Relaxed surfaces of Co4GaGe3 (R3)

Miller indices refer to the conventional cell with roughly a = 6.5 Å, c = 8.0 Å. A slab's termination, or an adsorbate's site, needn't be the most stable one. Unless it was free, the lattice is the bulk crystal's, which may come from another functional.

A (11-20) slab (12 Co, 3 Ga and 9 Ge atoms, net moment 9.1 μB), relaxed in r2SCAN with the first 12 atoms held:
24
Lattice="4.6108 0 0 -0.095 6.5535 0 0 0 23.3002" pbc="T T F"
Ge 2.895 2.117 5.736
Ga 3.967 4.507 6.281
Co 0.575 2.395 6.461
Co 1.642 4.789 7.144
Co 3.918 0.166 7.208
Ge 1.561 0.524 7.753
Co 2.849 2.543 8.069
Ge 0.667 3.234 8.62
Ge 2.991 4.929 9.004
Ga 3.866 1.037 9.603
Co 0.565 5.635 9.603
Co 1.649 1.653 10.355
Co 3.923 3.313 10.529
Co 2.847 5.797 11.241
Ge 1.515 3.878 11.283
Ge 0.634 6.542 11.795
Ge 3.042 1.654 12.184
Co 0.6 2.353 12.775
Ga 3.838 4.353 13.106
Co 1.575 4.742 13.64
Co 4.024 0.142 13.709
Co 2.851 2.437 14.388
Ge 1.713 0.35 14.549
Ge 0.534 2.665 15.121

A (11-20) slab (12 Co, 3 Ga and 9 Ge atoms, net moment 9.2 μB), relaxed in r2SCAN with the first 13 atoms held:
24
Lattice="4.6108 0 0 -0.095 6.5535 0 0 0 23.3002" pbc="T T F"
Ge 0.515 2.645 5.689
Ge 1.703 0.345 6.253
Co 2.833 2.442 6.423
Co 4.011 0.144 7.095
Co 1.561 4.743 7.185
Ga 3.825 4.355 7.714
Co 0.59 2.36 8.04
Ge 3.036 1.656 8.622
Ge 0.622 6.539 9.004
Ge 1.513 3.868 9.547
Co 2.829 5.812 9.578
Co 3.934 3.294 10.324
Co 1.649 1.653 10.445
Ga 3.862 1.015 11.227
Co 0.594 5.653 11.22
Ge 3.018 4.937 11.794
Ge 0.681 3.231 12.178
Co 2.862 2.546 12.735
Ge 1.578 0.525 13.072
Co 3.934 0.172 13.61
Co 1.665 4.786 13.656
Co 0.593 2.402 14.343
Ga 3.989 4.511 14.522
Ge 2.913 2.126 15.07

A (11-20) slab with CO2H added as an adsorbate (1 C, 24 Co, 6 Ga, 18 Ge, 1 H and 2 O atoms, net moment 17.6 μB), relaxed in r2SCAN with the first 26 atoms held:
52
Lattice="4.5158 6.5535 0 -4.7058 6.5535 0 0 0 23.3002" pbc="T T F"
Ge 0.515 2.645 5.689
Ge 0.42 9.199 5.689
Ge -3.003 6.898 6.253
Ge 1.608 6.898 6.253
Co -1.872 8.995 6.423
Co 2.739 8.995 6.423
Co -0.695 6.697 7.095
Co 3.916 6.697 7.095
Co -3.049 4.743 7.185
Co 1.561 4.743 7.185
Ga -0.786 4.355 7.714
Ga -0.881 10.908 7.714
Co 0.59 2.36 8.04
Co 0.495 8.913 8.04
Ge -1.67 8.21 8.622
Ge 2.941 8.21 8.622
Ge -3.989 6.539 9.004
Ge 0.622 6.539 9.004
Ge 1.513 3.868 9.547
Ge 1.418 10.422 9.547
Co -1.781 5.812 9.578
Co 2.829 5.812 9.578
Co -0.677 3.294 10.324
Co -0.772 9.848 10.324
Co -3.057 8.207 10.445
Co 1.554 8.207 10.445
Ga -0.725 1.022 11.207
Co -4.015 5.638 11.198
Co 0.584 5.646 11.213
Ga -0.853 7.58 11.228
Ge -1.608 4.929 11.786
Ge 3.014 4.94 11.832
Ge 0.689 3.268 12.222
Ge 0.591 9.786 12.158
Co -1.743 2.537 12.705
Co -1.849 9.117 12.787
Ge -3.126 7.045 13.024
Ge 1.483 7.115 12.98
Co 3.856 6.669 13.544
Co -0.753 6.674 13.558
Co -2.981 4.756 13.656
Co 1.639 4.938 13.76
Co 0.581 2.298 14.343
Co 0.476 8.891 14.275
Ga -0.659 4.442 14.42
Ga -0.692 10.961 14.625
Ge -1.79 8.335 15.035
Ge 2.763 8.736 15.061
C 1.939 5.26 15.622
H 0.461 6.406 15.873
O 2.94 4.782 16.235
O 1.163 5.992 16.411

A (11-20) slab with CO2H added as an adsorbate (1 C, 24 Co, 6 Ga, 18 Ge, 1 H and 2 O atoms, net moment 18.6 μB), relaxed in r2SCAN with the first 26 atoms held:
52
Lattice="4.5158 6.5535 0 -4.7058 6.5535 0 0 0 23.3002" pbc="T T F"
Ge 0.515 2.645 5.689
Ge 0.42 9.199 5.689
Ge -3.003 6.898 6.253
Ge 1.608 6.898 6.253
Co -1.872 8.995 6.423
Co 2.739 8.995 6.423
Co -0.695 6.697 7.095
Co 3.916 6.697 7.095
Co -3.049 4.743 7.185
Co 1.561 4.743 7.185
Ga -0.786 4.355 7.714
Ga -0.881 10.908 7.714
Co 0.59 2.36 8.04
Co 0.495 8.913 8.04
Ge -1.67 8.21 8.622
Ge 2.941 8.21 8.622
Ge -3.989 6.539 9.004
Ge 0.622 6.539 9.004
Ge 1.513 3.868 9.547
Ge 1.418 10.422 9.547
Co -1.781 5.812 9.578
Co 2.829 5.812 9.578
Co -0.677 3.294 10.324
Co -0.772 9.848 10.324
Co -3.057 8.207 10.445
Co 1.554 8.207 10.445
Co -4.032 5.65 11.204
Co 0.607 5.645 11.215
Ga -0.842 7.573 11.215
Ga 3.773 7.574 11.216
Ge -1.606 4.941 11.762
Ge 2.999 4.943 11.795
Ge 0.682 3.229 12.234
Ge 0.597 9.772 12.154
Co -1.728 2.548 12.737
Co -1.832 9.102 12.788
Ge -3.13 7.072 13.022
Ge 1.496 7.092 13.026
Co -0.734 6.605 13.507
Co -3.02 4.792 13.611
Co 3.859 6.692 13.604
Co 1.619 4.844 13.736
Co 0.532 8.947 14.335
Ga -0.774 4.413 14.374
Co 0.691 2.344 14.466
Ga -0.795 10.96 14.454
Ge -1.618 8.197 15.013
Ge 2.82 8.551 15.05
C 1.519 4.611 15.634
O 1.139 3.508 16.107
H 2.041 6.361 16.12
O 1.749 5.542 16.559

A (11-20) slab with CO2H added as an adsorbate (1 C, 24 Co, 6 Ga, 18 Ge, 1 H and 2 O atoms, net moment 17.8 μB), relaxed in r2SCAN with the first 26 atoms held:
52
Lattice="4.5158 6.5535 0 -4.7058 6.5535 0 0 0 23.3002" pbc="T T F"
Ge 0.515 2.645 5.689
Ge 0.42 9.199 5.689
Ge -3.003 6.898 6.253
Ge 1.608 6.898 6.253
Co -1.872 8.995 6.423
Co 2.739 8.995 6.423
Co -0.695 6.697 7.095
Co 3.916 6.697 7.095
Co -3.049 4.743 7.185
Co 1.561 4.743 7.185
Ga -0.786 4.355 7.714
Ga -0.881 10.908 7.714
Co 0.59 2.36 8.04
Co 0.495 8.913 8.04
Ge -1.67 8.21 8.622
Ge 2.941 8.21 8.622
Ge -3.989 6.539 9.004
Ge 0.622 6.539 9.004
Ge 1.513 3.868 9.547
Ge 1.418 10.422 9.547
Co -1.781 5.812 9.578
Co 2.829 5.812 9.578
Co -0.677 3.294 10.324
Co -0.772 9.848 10.324
Co -3.057 8.207 10.445
Co 1.554 8.207 10.445
Co -4.042 5.642 11.172
Co 0.625 5.652 11.242
Ga -0.793 7.579 11.196
Ga 3.739 7.566 11.236
Ge -1.562 4.95 11.783
Ge 3.01 4.936 11.824
Ge 0.634 3.241 12.226
Ge 0.583 9.803 12.182
Co -1.887 9.072 12.685
Co -1.762 2.518 12.795
Ge -3.1 7.079 12.892
Ge 1.549 7.062 13.236
Co -2.904 4.812 13.599
Co 3.936 6.628 13.554
Co -0.767 6.845 13.575
Co 1.734 4.716 13.734
Co 0.339 8.981 14.301
Co 0.446 2.474 14.434
Ga -0.528 4.759 14.607
Ga -0.566 11.182 14.779
Ge -1.901 8.985 15.03
Ge -2.131 3.016 15.133
O -0.216 0.827 15.416
C -0.044 0.192 16.505
O -0.394 12.067 16.619
H 0.258 0.776 17.38

A (11-20) slab with CO2H added as an adsorbate (1 C, 24 Co, 6 Ga, 18 Ge, 1 H and 2 O atoms, net moment 19.2 μB), relaxed in r2SCAN with the first 26 atoms held:
52
Lattice="4.5158 6.5535 0 -4.7058 6.5535 0 0 0 23.3002" pbc="T T F"
Ge 0.515 2.645 5.689
Ge 0.42 9.199 5.689
Ge -3.003 6.898 6.253
Ge 1.608 6.898 6.253
Co -1.872 8.995 6.423
Co 2.739 8.995 6.423
Co -0.695 6.697 7.095
Co 3.916 6.697 7.095
Co -3.049 4.743 7.185
Co 1.561 4.743 7.185
Ga -0.786 4.355 7.714
Ga -0.881 10.908 7.714
Co 0.59 2.36 8.04
Co 0.495 8.913 8.04
Ge -1.67 8.21 8.622
Ge 2.941 8.21 8.622
Ge -3.989 6.539 9.004
Ge 0.622 6.539 9.004
Ge 1.513 3.868 9.547
Ge 1.418 10.422 9.547
Co -1.781 5.812 9.578
Co 2.829 5.812 9.578
Co -0.677 3.294 10.324
Co -0.772 9.848 10.324
Co -3.057 8.207 10.445
Co 1.554 8.207 10.445
Co -4.003 5.647 11.2
Co 0.604 5.651 11.24
Ga -0.843 7.578 11.213
Ga 3.778 7.566 11.198
Ge -1.591 4.943 11.779
Ge 3.043 4.949 11.84
Ge 0.654 3.225 12.204
Ge 0.59 9.786 12.164
Co -1.742 2.531 12.714
Co -1.865 9.136 12.729
Ge -3.114 7.067 13.036
Ge 1.5 7.092 13.039
Co 3.868 6.658 13.531
Co -2.95 4.773 13.628
Co -0.754 6.702 13.556
Co 1.737 4.76 13.828
Co 0.57 2.333 14.347
Co 0.49 8.943 14.295
Ga -0.683 4.465 14.485
Ga -0.516 11.11 14.801
Ge -1.773 8.538 15.015
Ge 2.776 8.718 15.077
O 1.517 5.317 15.805
O -1.134 11.498 16.625
C 2.36 5.294 16.727
H 2.025 5.604 17.725

A (11-20) slab (24 Co, 6 Ga and 18 Ge atoms, net moment 18.3 μB), relaxed in r2SCAN with the first 26 atoms held:
48
Lattice="4.5158 6.5535 0 -4.7058 6.5535 0 0 0 23.3002" pbc="T T F"
Ge 0.515 2.645 5.689
Ge 0.42 9.199 5.689
Ge -3.003 6.898 6.253
Ge 1.608 6.898 6.253
Co -1.872 8.995 6.423
Co 2.739 8.995 6.423
Co -0.695 6.697 7.095
Co 3.916 6.697 7.095
Co -3.049 4.743 7.185
Co 1.561 4.743 7.185
Ga -0.786 4.355 7.714
Ga -0.881 10.908 7.714
Co 0.59 2.36 8.04
Co 0.495 8.913 8.04
Ge -1.67 8.21 8.622
Ge 2.941 8.21 8.622
Ge -3.989 6.539 9.004
Ge 0.622 6.539 9.004
Ge 1.513 3.868 9.547
Ge 1.418 10.422 9.547
Co -1.781 5.812 9.578
Co 2.829 5.812 9.578
Co -0.677 3.294 10.324
Co -0.772 9.848 10.324
Co -3.057 8.207 10.445
Co 1.554 8.207 10.445
Co -4.013 5.653 11.221
Co 0.595 5.653 11.221
Ga -0.841 7.569 11.226
Ga 3.77 7.569 11.226
Ge -1.591 4.937 11.794
Ge 3.021 4.938 11.793
Ge 0.68 3.232 12.18
Ge 0.588 9.786 12.177
Co -1.746 2.546 12.734
Co -1.843 9.1 12.736
Ge -3.126 7.078 13.07
Ge 1.487 7.078 13.071
Co -0.768 6.725 13.61
Co 3.841 6.718 13.61
Co -2.944 4.783 13.657
Co 1.666 4.789 13.653
Co 0.595 2.401 14.346
Co 0.501 8.953 14.343
Ga -0.62 4.513 14.526
Ga -0.718 11.056 14.523
Ge -1.791 8.666 15.07
Ge 2.82 8.686 15.07
